Relaxed surfaces of Sb11Nb40Te4Rb2I2 (Imm2)

Miller indices refer to the conventional cell with roughly a = 5.3 Å, b = 91.5 Å, c = 5.3 Å. A slab's termination, or an adsorbate's site, needn't be the most stable one. Unless it was free, the lattice is the bulk crystal's, which may come from another functional.

A (010) slab (2 I, 40 Nb, 2 Rb, 11 Sb and 4 Te atoms), relaxed in r2SCAN+rVV10 with the first 49 atoms held:
59
Lattice="5.266 0 0 0 5.2697 0 0 0 58.6659" pbc="T T F"
Te 4.416 0 14.595
Te 1.915 2.635 15.412
Nb 2.499 0 16.679
Nb 5.176 1.291 16.985
Nb 5.176 3.978 16.985
Nb 2.67 2.635 18.127
Nb 1.321 0 19.436
Nb 3.905 0 19.448
Sb 0.005 2.635 19.548
Nb 2.627 2.635 20.813
Sb 2.629 0 22.126
Nb 5.261 1.319 22.131
Nb 5.261 3.951 22.131
Nb 2.629 2.635 23.435
Nb 1.315 0 24.761
Nb 3.946 0 24.756
Sb 5.263 2.635 24.766
Nb 2.629 2.635 26.078
Sb 2.634 0 27.393
Nb 0.001 1.316 27.391
Nb 0.001 3.953 27.391
Nb 2.633 2.635 28.708
Nb 1.315 0 30.024
Nb 3.951 0 30.024
Sb 0.001 2.635 30.024
Nb 2.633 2.635 31.34
Sb 2.633 0 32.655
Nb 0 1.317 32.655
Nb 0 3.953 32.655
Nb 2.633 2.635 33.97
Nb 1.315 0 35.287
Nb 3.951 0 35.286
Sb 0.001 2.635 35.287
Nb 2.633 2.635 36.603
Sb 2.634 0 37.917
Nb 0.001 1.316 37.92
Nb 0.001 3.953 37.92
Nb 2.629 2.635 39.232
Nb 1.315 0 40.549
Sb 5.263 2.635 40.544
Nb 3.946 0 40.555
Nb 2.629 2.635 41.875
Sb 2.629 0 43.184
Nb 5.261 1.319 43.18
Nb 5.261 3.951 43.18
Nb 2.627 2.635 44.497
Sb 0.005 2.635 45.762
Nb 1.321 0 45.874
Nb 3.905 0 45.862
I 1.703 0 7.949
Rb 4.337 2.635 7.967
I 4.336 2.635 11.546
Rb 1.706 0 11.573
Nb 2.668 2.635 47.182
Nb 5.174 1.291 48.33
Nb 5.174 3.979 48.33
Nb 2.492 0 48.621
Te 1.92 2.635 49.891
Te 4.4 0 50.721

A (101) slab (6 I, 120 Nb, 6 Rb, 33 Sb and 12 Te atoms), relaxed in r2SCAN+rVV10 with the first 59 atoms held:
177
Lattice="7.4499 0 0 -3.7249 45.7308 0 0 0 26.5346" pbc="T T F"
Nb 1.958 15.976 11.675
Nb -1.766 29.755 11.675
Sb 1.864 0 11.77
Sb 5.588 2.631 11.77
Sb 1.863 5.262 11.77
Sb 5.591 7.889 11.768
Sb 1.866 10.529 11.767
Sb 5.585 13.107 11.773
Sb 1.86 32.624 11.773
Sb -1.859 35.202 11.767
Sb 1.866 37.842 11.768
Sb -1.862 40.469 11.77
Sb 1.863 43.1 11.77
Nb 6.521 0 12.701
Nb 0.932 2.631 12.702
Nb 6.521 5.264 12.702
Nb 0.935 7.9 12.699
Nb 6.523 10.525 12.696
Nb 0.964 13.207 12.67
Nb -0.847 15.67 12.656
Nb 2.877 30.061 12.656
Nb 4.689 32.524 12.67
Nb 2.798 35.206 12.696
Nb -2.79 37.831 12.699
Nb 2.796 40.467 12.702
Nb -2.793 43.1 12.702
Te 0.604 18.061 13.031
Te 4.329 27.67 13.031
Te 4.235 17.244 13.124
Te 0.51 28.487 13.124
Nb 3.727 1.315 13.632
Nb 3.727 3.947 13.632
Nb 3.73 6.577 13.629
Nb 3.73 9.22 13.629
Nb 3.732 11.842 13.628
Nb 0.007 33.889 13.628
Nb 0.005 36.511 13.629
Nb 0.006 39.154 13.629
Nb 0.002 41.783 13.632
Nb 0.002 44.416 13.632
Nb 3.701 14.528 13.658
Nb -0.024 31.203 13.658
Nb 0.979 15.67 14.482
Nb 4.704 30.061 14.482
Nb 0.934 0 14.563
Nb 6.523 2.632 14.563
Nb 0.933 5.264 14.563
Nb 6.523 7.894 14.563
Nb 0.939 10.525 14.561
Nb -0.931 13.219 14.566
Nb 2.794 32.512 14.566
Nb -2.786 35.206 14.561
Nb 2.798 37.837 14.563
Nb -2.792 40.467 14.563
Nb 2.798 43.099 14.563
Rb -1.224 21.026 14.86
I 2.503 21.109 14.857
I -1.222 24.622 14.857
Rb 2.501 24.705 14.86
Sb 5.531 0 8.12
Sb 1.922 2.611 8.119
Sb 5.529 5.223 8.118
Sb 1.926 7.82 8.11
Sb 5.509 10.468 8.112
Sb 1.849 12.965 8.091
Sb -1.876 32.765 8.091
Sb 1.784 35.263 8.112
Sb -1.799 37.911 8.11
Sb 1.804 40.508 8.118
Sb -1.803 43.12 8.119
Nb 6.084 15.52 8.236
Nb 2.359 30.211 8.236
Te 4.48 17.698 8.634
Te 0.755 28.032 8.634
Nb 4.796 7.845 8.94
Nb 4.797 13.174 8.934
Nb 2.875 15.429 8.88
Nb -0.85 30.302 8.88
Nb 1.072 32.557 8.934
Nb 1.072 37.886 8.94
Nb 2.664 0 8.953
Nb 4.79 2.613 8.952
Nb 2.665 5.223 8.956
Nb 2.66 10.409 8.951
Nb -1.065 35.322 8.951
Nb -1.06 40.507 8.956
Nb 1.065 43.118 8.952
Te 0.733 17.122 9.251
Te 4.458 28.609 9.251
Nb -0.001 1.312 9.96
Nb 0.006 3.941 9.964
Nb -0.011 6.555 9.956
Nb 0.009 9.188 9.958
Nb -0.027 11.762 9.957
Nb 3.698 33.969 9.957
Nb 3.734 36.543 9.958
Nb 3.714 39.176 9.956
Nb 3.731 41.79 9.964
Nb 3.724 44.419 9.96
Nb 0.058 14.476 10.155
Nb 3.783 31.255 10.155
Nb 4.702 15.665 10.675
Nb 0.977 30.066 10.675
Nb 4.585 0 10.849
Nb 2.866 2.631 10.848
Nb 4.585 5.262 10.848
Nb 2.866 7.893 10.846
Nb 4.584 10.48 10.848
Nb 2.866 13.167 10.842
Nb -0.859 32.564 10.842
Nb 0.859 35.251 10.848
Nb -0.859 37.838 10.846
Nb 0.861 40.469 10.848
Nb -0.858 43.099 10.848
I -1.393 21.031 11.147
I 2.332 24.699 11.147
Rb 2.369 21.082 11.259
Rb -1.356 24.649 11.259
Sb 5.572 0 15.434
Sb 1.884 2.631 15.432
Sb 5.574 5.254 15.429
Sb 1.881 7.872 15.421
Sb 5.591 10.456 15.394
Sb 1.841 13.054 15.403
Sb -1.884 32.677 15.403
Sb 1.866 35.275 15.394
Sb -1.844 37.859 15.421
Sb 1.85 40.476 15.429
Sb -1.841 43.1 15.432
Nb 5.539 15.764 15.69
Nb 1.814 29.967 15.69
Nb 4.578 12.951 16.416
Nb 0.853 32.78 16.416
Nb 2.847 0 16.624
Nb 4.606 2.63 16.624
Nb 2.856 5.256 16.625
Nb 4.604 7.866 16.618
Nb 2.856 10.435 16.611
Nb -0.869 35.296 16.611
Nb 0.879 37.865 16.618
Nb -0.869 40.475 16.625
Nb 0.881 43.101 16.624
Nb 2.819 15.355 16.732
Nb -0.906 30.376 16.732
Te 0.53 17.163 16.852
Te 4.255 28.568 16.852
Nb -0.003 1.322 17.226
Nb 0.021 3.96 17.228
Nb -0.02 6.594 17.23
Nb 0.039 9.231 17.231
Nb -0.099 11.824 17.223
Nb -0.078 14.453 17.19
Nb 3.647 31.278 17.19
Nb 3.626 33.906 17.223
Nb 3.764 36.5 17.231
Nb 3.705 39.137 17.23
Nb 3.746 41.771 17.228
Nb 3.722 44.409 17.226
Te 4.385 17.27 17.928
Te 0.66 28.46 17.928
Nb 4.858 0 18.143
Nb 2.587 2.561 18.143
Nb 4.894 5.135 18.141
Nb 2.563 7.734 18.132
Nb 4.928 10.346 18.124
Nb 2.52 12.878 18.133
Nb -1.205 32.853 18.133
Nb 1.203 35.385 18.124
Nb -1.162 37.996 18.132
Nb 1.169 40.596 18.141
Nb -1.138 43.17 18.143
Nb 4.952 14.568 18.376
Rb 2.619 21.064 18.395
Rb -1.106 24.667 18.395
Nb 1.227 31.163 18.376
I -1.096 21.072 18.491
I 2.629 24.659 18.491

A (110) slab (6 I, 120 Nb, 6 Rb, 33 Sb and 12 Te atoms), relaxed in r2SCAN+rVV10 with the first 97 atoms held:
177
Lattice="5.266 0 0 2.633 45.8067 0 0 0 33.1622" pbc="T T F"
Nb 1.318 3.081 12.348
Nb 3.948 3.082 12.348
Sb 5.266 0.455 12.5
Nb 3.951 43.635 12.651
Nb 6.581 43.634 12.651
Sb 2.634 41.008 12.802
Nb 2.543 16.173 12.888
Nb 3.946 38.375 12.954
Nb 6.581 38.381 12.954
Sb 2.629 35.75 13.105
Nb 2.628 11.038 13.211
Nb 3.905 33.076 13.259
Nb 6.587 33.064 13.26
Nb 2.499 30.312 13.419
Nb 2.634 5.786 13.511
Te 4.416 28.231 13.539
Rb 1.735 25.271 13.709
Nb 2.633 0.53 13.814
I 1.732 21.68 13.916
Te 4.548 17.821 14.138
Nb 5.267 41.082 14.117
Nb 5.303 15.11 14.295
Nb 5.26 12.429 14.449
Sb 2.638 13.692 14.376
Nb 5.261 35.83 14.422
Nb 5.262 9.811 14.6
Sb 2.63 8.482 14.676
Nb 5.176 30.691 14.69
Nb 5.262 7.172 14.752
Nb 5.266 4.547 14.903
Sb 2.634 3.233 14.979
Nb 5.266 1.919 15.055
Nb 2.633 45.1 15.206
Sb 5.267 43.786 15.282
Nb 2.633 42.472 15.357
Nb 2.629 39.847 15.508
Nb 2.543 16.328 15.57
Sb 5.263 38.537 15.584
Nb 2.629 37.208 15.661
Nb 2.628 11.189 15.839
Nb 2.627 34.591 15.811
Sb 5.271 33.328 15.884
Nb 2.67 31.909 15.966
Nb 2.634 5.938 16.144
Te 1.915 29.198 16.122
I 4.365 25.339 16.344
Nb 2.633 0.682 16.446
Rb 4.368 21.749 16.551
Te 1.783 18.789 16.722
Nb 5.267 41.233 16.749
Nb 5.132 16.708 16.842
Nb 1.272 13.943 17.001
Nb 3.954 13.955 17
Nb 5.261 35.981 17.049
Sb 5.262 11.269 17.155
Nb 1.313 8.644 17.306
Nb 3.948 8.639 17.307
Nb 5.176 30.846 17.373
Sb 5.267 6.011 17.458
Nb 1.318 3.384 17.609
Nb 3.948 3.385 17.609
Sb 5.266 0.758 17.761
Nb 3.951 43.938 17.912
Nb 6.581 43.937 17.912
Nb 2.543 16.476 18.149
Sb 2.634 41.311 18.063
Nb 3.946 38.678 18.215
Nb 6.581 38.684 18.215
Sb 2.629 36.053 18.366
Nb 2.628 11.341 18.472
Nb 3.905 33.379 18.52
Nb 6.587 33.367 18.521
Nb 2.499 30.615 18.68
Nb 2.634 6.089 18.772
Te 4.416 28.534 18.799
Rb 1.735 25.574 18.97
Nb 2.633 0.834 19.075
I 1.732 21.983 19.177
Te 4.548 18.125 19.399
Nb 5.267 41.385 19.378
Sb 2.638 13.995 19.637
Nb 5.303 15.413 19.555
Nb 5.26 12.732 19.71
Nb 5.261 36.133 19.683
Sb 2.63 8.785 19.937
Nb 5.262 10.114 19.861
Nb 5.262 7.475 20.013
Nb 5.176 30.994 19.951
Sb 2.634 3.536 20.24
Nb 5.266 4.85 20.164
Nb 5.266 2.222 20.315
Sb 5.267 44.089 20.542
Nb 2.633 45.403 20.467
Nb 2.633 42.775 20.618
Nb 2.543 16.631 20.831
Sb 5.263 38.84 20.845
Nb 2.629 40.15 20.769
Nb 2.928 10.786 8.114
Nb 2.199 5.489 8.385
Nb 3.042 0.233 8.684
Te 4.538 17.365 8.773
I 1.729 21.357 8.78
Rb 1.74 24.77 8.879
Sb 2.654 13.452 8.977
Nb 4.867 40.777 8.984
Sb 2.623 8.193 9.33
Nb 5.273 12.111 9.309
Nb 5.333 14.832 9.345
Nb 5.496 35.489 9.326
Nb 5.24 9.589 9.436
Sb 2.635 2.928 9.639
Nb 5.277 6.851 9.596
Nb 5.293 4.299 9.749
Nb 5.239 1.586 9.877
Sb 5.268 43.471 9.939
Nb 2.608 44.834 10.027
Nb 2.478 16.023 10.225
Nb 2.661 42.121 10.177
Sb 5.259 38.206 10.255
Nb 2.647 39.569 10.331
Sb 5.281 32.94 10.51
Nb 2.608 36.828 10.474
Nb 2.652 10.908 10.564
Nb 2.635 34.305 10.649
Te 1.916 29.022 10.749
Nb 2.594 5.638 10.849
Nb 2.706 31.612 11.026
I 4.371 25.044 11.136
Nb 2.665 0.375 11.151
Rb 4.37 21.339 11.268
Te 1.785 18.459 11.412
Nb 5.084 16.451 11.543
Nb 5.234 40.92 11.452
Nb 3.951 13.633 11.727
Nb 1.296 13.659 11.733
Nb 5.277 35.652 11.778
Sb 5.269 10.98 11.949
Nb 1.318 8.321 12.02
Nb 3.939 8.362 12.02
Nb 5.124 30.521 12.052
Sb 5.259 5.716 12.249
Nb 2.626 37.53 20.921
Sb 5.234 33.643 21.082
Nb 2.614 34.924 21.076
Nb 2.621 11.429 21.242
Nb 2.63 32.245 21.185
Rb 4.362 22.093 21.535
I 4.368 25.602 21.471
Nb 2.639 6.24 21.568
Te 1.91 29.545 21.589
Nb 2.633 0.997 21.874
Nb 3.995 14.104 22.07
Nb 1.3 14.162 22.148
Nb 5.188 16.69 22.098
Nb 5.272 41.564 22.173
Nb 1.347 8.9 22.403
Nb 3.909 8.892 22.409
Nb 5.247 36.38 22.443
Sb 5.271 11.504 22.544
Nb 1.36 3.673 22.709
Nb 3.908 3.671 22.71
Nb 5.159 31.241 22.742
Sb 5.272 6.301 22.824
Te 1.809 18.717 22.759
Nb 3.993 44.248 23.012
Nb 6.541 44.25 23.011
Sb 5.267 1.072 23.125
Nb 3.982 39.034 23.308
Nb 6.536 39.044 23.315
Nb 2.899 16.236 23.353
Sb 2.638 41.656 23.429
Nb 6.625 33.87 23.522
Nb 3.918 33.808 23.644
Sb 2.631 36.485 23.75
Nb 2.55 31.298 23.94
Te 4.485 29.538 25.01
Nb 5.578 32.041 25.167

A (101) slab (6 I, 120 Nb, 6 Rb, 33 Sb and 12 Te atoms), relaxed in r2SCAN+rVV10 with the first 76 atoms held:
177
Lattice="7.4499 0 0 -3.7249 45.7308 0 0 0 26.784" pbc="T T F"
Nb 4.702 15.67 11.299
Nb 0.977 30.061 11.299
Nb 4.656 0 11.381
Nb 2.795 2.632 11.38
Nb 4.655 5.264 11.381
Nb 2.795 7.894 11.38
Nb 4.662 10.525 11.378
Nb 2.791 13.219 11.384
Nb -0.934 32.512 11.384
Nb 0.937 35.206 11.378
Nb -0.93 37.837 11.38
Nb 0.93 40.467 11.381
Nb -0.93 43.099 11.38
Rb 2.498 21.026 11.677
I -1.224 21.109 11.675
I 2.501 24.622 11.675
Rb -1.227 24.705 11.677
Nb 1.958 15.976 12.218
Nb -1.766 29.755 12.218
Sb 1.864 0 12.313
Sb 5.588 2.631 12.313
Sb 1.863 5.262 12.313
Sb 5.591 7.889 12.311
Sb 1.866 10.529 12.31
Sb 5.585 13.107 12.316
Sb 1.86 32.624 12.316
Sb -1.859 35.202 12.31
Sb 1.866 37.842 12.311
Sb -1.862 40.469 12.313
Sb 1.863 43.1 12.313
Nb 6.521 0 13.244
Nb 0.932 2.631 13.245
Nb 6.521 5.264 13.245
Nb 0.935 7.9 13.241
Nb 6.523 10.525 13.239
Nb 0.964 13.207 13.212
Nb -0.847 15.67 13.199
Nb 2.877 30.061 13.199
Nb 4.689 32.524 13.212
Nb 2.798 35.206 13.239
Nb -2.79 37.831 13.241
Nb 2.796 40.467 13.245
Nb -2.793 43.1 13.245
Te 0.604 18.061 13.573
Te 4.329 27.67 13.573
Te 4.235 17.244 13.667
Te 0.51 28.487 13.667
Nb 3.727 1.315 14.175
Nb 3.727 3.947 14.175
Nb 3.73 6.577 14.172
Nb 3.73 9.22 14.172
Nb 3.732 11.842 14.171
Nb 3.701 14.528 14.201
Nb -0.024 31.203 14.201
Nb 0.007 33.889 14.171
Nb 0.005 36.511 14.172
Nb 0.006 39.154 14.172
Nb 0.002 41.783 14.175
Nb 0.002 44.416 14.175
Nb 0.979 15.67 15.024
Nb 4.704 30.061 15.024
Nb 0.934 0 15.106
Nb 6.523 2.632 15.105
Nb 0.933 5.264 15.106
Nb 6.523 7.894 15.105
Nb 0.939 10.525 15.103
Nb -0.931 13.219 15.109
Nb 2.794 32.512 15.109
Nb -2.786 35.206 15.103
Nb 2.798 37.837 15.105
Nb -2.792 40.467 15.106
Nb 2.798 43.099 15.105
Rb -1.224 21.026 15.402
I 2.503 21.109 15.4
I -1.222 24.622 15.4
Rb 2.501 24.705 15.402
I 2.302 20.974 8.041
I -1.423 24.756 8.041
Rb -1.399 21.157 8.148
Rb 2.326 24.574 8.148
Sb 5.533 0 8.641
Sb 1.92 2.615 8.64
Sb 5.531 5.235 8.641
Sb 1.923 7.83 8.633
Sb 5.516 10.489 8.632
Sb 1.86 12.977 8.612
Sb -1.865 32.754 8.612
Sb 1.791 35.242 8.632
Sb -1.802 37.901 8.633
Sb 1.807 40.496 8.641
Sb -1.805 43.116 8.64
Nb 6.122 15.499 8.744
Nb 2.397 30.232 8.744
Te 4.529 17.675 9.223
Te 0.804 28.056 9.223
Nb 2.906 15.433 9.429
Nb -0.819 30.297 9.429
Nb 2.675 0 9.496
Nb 4.779 2.618 9.495
Nb 2.676 5.231 9.499
Nb 4.785 7.861 9.484
Nb 2.677 10.419 9.497
Nb 4.803 13.211 9.487
Nb 1.078 32.52 9.487
Nb -1.048 35.312 9.497
Nb 1.06 37.869 9.484
Nb -1.049 40.5 9.499
Nb 1.054 43.113 9.495
Te 0.764 17.131 9.765
Te 4.489 28.6 9.765
Nb 0 1.313 10.496
Nb 0.005 3.944 10.498
Nb -0.007 6.562 10.495
Nb 0.007 9.199 10.492
Nb -0.02 11.777 10.499
Nb 3.705 33.953 10.499
Nb 3.732 36.531 10.492
Nb 3.717 39.169 10.495
Nb 3.73 41.787 10.498
Nb 3.725 44.417 10.496
Nb 0.023 14.506 10.692
Nb 3.748 31.225 10.692
Sb 5.591 10.454 15.936
Sb 1.842 13.054 15.948
Sb -1.883 32.677 15.948
Sb 1.866 35.277 15.936
Sb 5.571 0 15.976
Sb 1.884 2.63 15.974
Sb 5.574 5.254 15.971
Sb 1.882 7.871 15.963
Sb -1.843 37.86 15.963
Sb 1.849 40.477 15.971
Sb -1.84 43.1 15.974
Nb 5.542 15.75 16.231
Nb 1.817 29.981 16.231
Nb 4.578 12.945 16.962
Nb 0.853 32.785 16.962
Nb 2.848 0 17.163
Nb 4.604 2.629 17.164
Nb 2.857 5.255 17.165
Nb 4.604 7.863 17.158
Nb 2.855 10.432 17.152
Nb -0.87 35.298 17.152
Nb 0.879 37.868 17.158
Nb -0.868 40.476 17.165
Nb 0.88 43.102 17.164
Nb 2.825 15.353 17.276
Nb -0.9 30.378 17.276
Te 0.539 17.156 17.395
Te 4.264 28.574 17.395
Nb -0.078 14.449 17.734
Nb 3.647 31.282 17.734
Nb -0.003 1.322 17.767
Nb 0.021 3.959 17.768
Nb -0.019 6.593 17.771
Nb 0.04 9.23 17.773
Nb -0.097 11.82 17.765
Nb 3.628 33.911 17.765
Nb 3.765 36.501 17.773
Nb 3.706 39.138 17.771
Nb 3.746 41.772 17.768
Nb 3.722 44.409 17.767
Te 4.389 17.261 18.47
Te 0.664 28.47 18.47
Nb 4.858 0 18.685
Nb 2.587 2.562 18.685
Nb 4.894 5.137 18.683
Nb 2.565 7.736 18.673
Nb 4.926 10.344 18.666
Nb 2.524 12.876 18.677
Nb -1.201 32.855 18.677
Nb 1.201 35.387 18.666
Nb -1.16 37.995 18.673
Nb 1.169 40.594 18.683
Nb -1.138 43.169 18.685
Nb 4.956 14.559 18.924
Nb 1.231 31.172 18.924

A (011) slab (6 I, 120 Nb, 6 Rb, 33 Sb and 12 Te atoms), relaxed in r2SCAN+rVV10 with the first 95 atoms held:
177
Lattice="5.2697 0 0 -2.6348 45.8066 0 0 0 32.9598" pbc="T T F"
Nb 0 1.01 12.542
Sb 0 45.504 12.466
Nb 0 3.638 12.693
Te 0 16.954 12.74
Sb 2.635 4.951 12.769
Nb 0 6.264 12.84
Rb 2.635 20.74 12.778
Nb 0 8.902 12.992
I 2.635 24.331 12.981
Nb 0 32.246 12.977
Sb 2.635 10.209 13.067
Nb 0 11.52 13.141
Te 0 27.371 13.207
Nb 0 14.199 13.338
Nb 2.635 15.655 13.25
Nb 0 37.542 13.323
Nb 0 42.802 13.63
Nb 2.635 2.248 13.933
Nb -1.291 29.713 14.104
Nb 1.291 29.713 14.104
Nb 2.635 7.508 14.231
Sb 2.635 32.267 14.346
Nb 2.635 12.809 14.495
Nb -1.319 34.846 14.484
Nb 1.319 34.846 14.484
Sb 2.635 37.477 14.638
Nb -1.316 40.097 14.793
Nb 1.316 40.097 14.793
Sb 2.635 42.726 14.944
Nb -1.317 45.353 15.095
Nb 1.317 45.353 15.095
Sb 0 2.173 15.246
Te 2.635 17.626 15.284
Nb 1.318 4.801 15.398
Nb 3.951 4.801 15.398
I 0 20.671 15.408
Sb 0 7.422 15.545
Rb 0 24.262 15.618
Nb 1.316 10.054 15.694
Nb 3.954 10.054 15.694
Nb 0 32.08 15.653
Sb 0 12.631 15.853
Nb 1.343 15.195 15.906
Nb 3.926 15.195 15.906
Te 2.635 28.027 16.015
Nb 0 37.396 15.954
Nb 0 42.65 16.256
Nb 2.635 2.098 16.559
Nb 0 29.259 16.671
Nb 2.635 7.351 16.862
Nb 2.635 30.695 16.925
Nb 2.635 33.379 17.037
Sb 0 34.69 17.114
Nb 2.635 12.667 17.173
Nb 2.635 35.997 17.189
Nb 2.635 38.635 17.341
Sb 0 39.948 17.421
Nb 2.635 41.26 17.497
Nb 2.635 43.888 17.648
Sb 0 45.201 17.723
Nb 0 0.708 17.799
Nb 0 3.335 17.95
Sb 2.635 4.648 18.026
Te 0 16.651 17.998
Rb 2.635 20.437 18.036
Nb 0 5.961 18.097
Nb 0 8.6 18.249
I 2.635 24.028 18.239
Nb 0 31.943 18.234
Sb 2.635 9.906 18.325
Nb 0 11.217 18.398
Nb 2.635 15.352 18.508
Te 0 27.068 18.465
Nb 0 13.896 18.595
Nb 0 37.239 18.58
Nb 0 42.499 18.888
Nb 2.635 1.945 19.19
Nb -1.291 29.411 19.362
Nb 1.291 29.411 19.362
Nb 2.635 7.206 19.489
Sb 2.635 31.964 19.603
Nb -1.319 34.543 19.742
Nb 1.319 34.543 19.742
Nb 2.635 12.507 19.752
Sb 2.635 37.174 19.896
Nb -1.316 39.794 20.05
Nb 1.316 39.794 20.05
Sb 2.635 42.423 20.201
Nb -1.317 45.05 20.352
Nb 1.317 45.05 20.352
Sb 0 1.87 20.504
Te 2.635 17.323 20.541
Nb 1.318 4.499 20.656
Nb 3.951 4.499 20.656
I 0 20.369 20.666
Te 0 29.368 6.675
Nb 0 37.926 8.239
Te 2.635 16.709 8.79
Nb -1.279 30.267 8.893
Nb 1.279 30.267 8.893
Sb 2.635 32.773 9
Nb 2.635 7.742 9.122
Sb 2.635 37.858 9.271
Nb -1.258 35.299 9.384
Nb 1.258 35.299 9.384
Sb 2.635 43.023 9.562
Nb -1.265 40.387 9.681
Nb 1.265 40.387 9.681
Sb 0 2.511 9.887
Nb -1.285 45.654 9.997
Nb 1.285 45.654 9.997
Sb 0 7.701 10.182
Nb 0 32.54 10.23
Nb 1.367 5.126 10.258
Nb 3.903 5.126 10.258
I 0 20.658 10.434
Nb 1.372 10.248 10.543
Nb 3.897 10.248 10.543
Sb 0 12.844 10.493
Rb 0 24.121 10.627
Te 2.635 28.429 10.551
Nb 0 37.74 10.728
Nb 1.339 15.378 10.759
Nb 3.931 15.378 10.759
Nb 0 42.972 10.835
Nb 2.635 2.411 11.14
Nb 0 29.576 11.354
Nb 2.635 7.639 11.612
Nb 2.635 12.879 11.732
Nb 2.635 31.016 11.715
Nb 2.635 33.71 11.794
Sb 0 34.979 11.929
Nb 2.635 36.339 11.913
Nb 2.635 38.954 12.077
Sb 0 40.285 12.235
Nb 2.635 41.581 12.221
Nb 2.635 44.189 12.36
Sb 0 7.112 20.725
Rb 0 24.067 20.828
Nb 0 31.871 20.899
Nb 1.32 9.705 20.966
Nb 3.949 9.705 20.966
Sb 0 12.315 21.03
Nb 1.364 14.891 21.226
Nb 3.906 14.891 21.226
Nb 0 37.095 21.339
Te 2.635 27.825 21.53
Nb 0 42.324 21.53
Nb 2.635 1.811 21.834
Nb 0 29.253 22.021
Nb 2.635 30.558 22.061
Nb 2.635 7.014 22.224
Nb 2.635 33.059 22.215
Nb 2.635 35.679 22.254
Nb 2.635 12.238 22.402
Nb 2.635 38.331 22.433
Sb 0 34.416 22.556
Nb 2.635 41.004 22.69
Sb 0 39.572 22.822
Nb 2.635 43.52 22.847
Nb 0 0.474 23.007
Rb 2.635 20.5 22.967
Sb 0 44.893 23.035
Nb 0 2.991 23.139
Nb 0 5.677 23.156
I 2.635 23.946 23.235
Nb 0 8.295 23.286
Sb 2.635 4.394 23.434
Nb 0 31.44 23.355
Nb 0 10.907 23.536
Te 0 16.19 23.561
Nb 0 13.4 23.693
Sb 2.635 9.519 23.762
Nb 2.635 14.686 23.864
Nb 0 42.174 23.992
Nb 2.635 1.678 24.298
Nb 2.635 12.351 24.888
